Relaxed surfaces of PbSr3Te4 (Pm-3m)

Miller indices refer to the conventional cell with roughly a = 6.6 Å. A slab's termination, or an adsorbate's site, needn't be the most stable one. Unless it was free, the lattice is the bulk crystal's, which may come from another functional.

A (100) slab (2 Pb, 6 Sr and 8 Te atoms), relaxed in r2SCAN+rVV10 with the first 8 atoms held:
16
Lattice="6.6258 0 0 0 6.6258 0 0 0 25.3387" pbc="T T F"
Te 0 0 11.013
Sr 3.313 0 11.013
Sr 0 3.313 11.013
Te 3.313 3.313 11.013
Pb 0 0 14.326
Te 3.313 0 14.326
Te 0 3.313 14.326
Sr 3.313 3.313 14.326
Te 3.313 0 7.71
Te 0 3.313 7.71
Sr 3.313 3.313 7.73
Pb 0 0 7.919
Sr 3.313 0 17.55
Sr 0 3.313 17.55
Te 0 0 17.601
Te 3.313 3.313 17.735

A (110) slab (3 Pb, 9 Sr and 12 Te atoms), relaxed in r2SCAN+rVV10:
24
Lattice="6.6258 0 0 0 9.3703 0 0 0 29.4555" pbc="T T F"
Te 0 2.35 7.681
Sr 3.313 2.371 7.938
Pb 0 4.387 10.019
Te 3.313 4.713 10.018
Te 3.313 9.347 10.005
Sr 0 0.096 10.091
Sr 3.313 7.044 12.344
Te 0 2.419 12.36
Sr 3.313 2.366 12.368
Te 0 7.105 12.406
Te 3.313 0.006 14.728
Te 3.313 4.71 14.728
Sr 0 4.764 14.728
Pb 0 9.192 14.728
Te 0 7.105 17.05
Te 0 2.419 17.096
Sr 3.313 2.366 17.087
Sr 3.313 7.044 17.111
Sr 0 0.096 19.365
Pb 0 4.387 19.436
Te 3.313 4.713 19.438
Te 3.313 9.347 19.45
Sr 3.313 2.371 21.518
Te 0 2.35 21.775

A (310) slab (5 Pb, 15 Sr and 20 Te atoms), relaxed in r2SCAN+rVV10 with the first 20 atoms held:
40
Lattice="6.6258 0 0 0 20.9527 0 0 0 27.9716" pbc="T T F"
Pb 0 8.381 11.891
Te 3.313 8.381 11.891
Sr 0 18.857 11.891
Te 3.313 18.857 11.891
Te 0 5.238 12.938
Sr 3.313 5.238 12.938
Te 0 15.715 12.938
Sr 3.313 15.715 12.938
Pb 0 2.095 13.986
Te 3.313 2.095 13.986
Sr 0 12.572 13.986
Te 3.313 12.572 13.986
Te 0 9.429 15.033
Sr 3.313 9.429 15.033
Te 0 19.905 15.033
Sr 3.313 19.905 15.033
Sr 0 6.286 16.081
Te 3.313 6.286 16.081
Pb 0 16.762 16.081
Te 3.313 16.762 16.081
Te 3.313 20.829 7.739
Pb 0 20.679 8.067
Te 0 17.71 8.768
Sr 3.313 17.781 8.771
Te 3.313 14.619 9.829
Pb 0 14.618 10.063
Sr 3.313 0.911 10.747
Te 0 1.076 10.83
Te 0 11.501 10.817
Sr 3.313 11.517 10.868
Sr 3.313 3.132 17.04
Te 0 13.627 17.119
Te 0 3.175 17.154
Sr 3.313 13.765 17.157
Sr 0 0.039 18.057
Te 3.313 0.051 18.252
Sr 3.313 17.827 19.142
Te 0 17.893 19.163
Sr 0 14.837 20.059
Te 3.313 14.726 20.305

A (210) slab (4 Pb, 12 Sr and 16 Te atoms), relaxed in r2SCAN+rVV10 with the first 16 atoms held:
32
Lattice="6.6258 0 0 0 14.8158 0 0 0 25.7711" pbc="T T F"
Te 0 5.926 10.663
Sr 3.313 5.926 10.663
Sr 0 13.334 10.663
Te 3.313 13.334 10.663
Pb 0 2.963 12.145
Te 3.313 2.963 12.145
Te 0 10.371 12.145
Sr 3.313 10.371 12.145
Te 0 0 13.626
Sr 3.313 0 13.626
Sr 0 7.408 13.626
Te 3.313 7.408 13.626
Te 0 4.445 15.108
Sr 3.313 4.445 15.108
Pb 0 11.853 15.108
Te 3.313 11.853 15.108
Te 3.313 4.394 7.647
Te 0 11.829 7.688
Sr 0 4.365 7.89
Sr 3.313 11.68 7.885
Te 3.313 8.874 9.21
Te 0 1.486 9.282
Sr 3.313 1.608 9.263
Pb 0 9.18 9.306
Sr 0 1.4 16.532
Sr 3.313 8.763 16.546
Te 3.313 1.509 16.601
Te 0 8.921 16.607
Pb 0 6.104 17.721
Sr 3.313 13.454 17.87
Te 3.313 5.954 18.017
Te 0 13.246 17.971
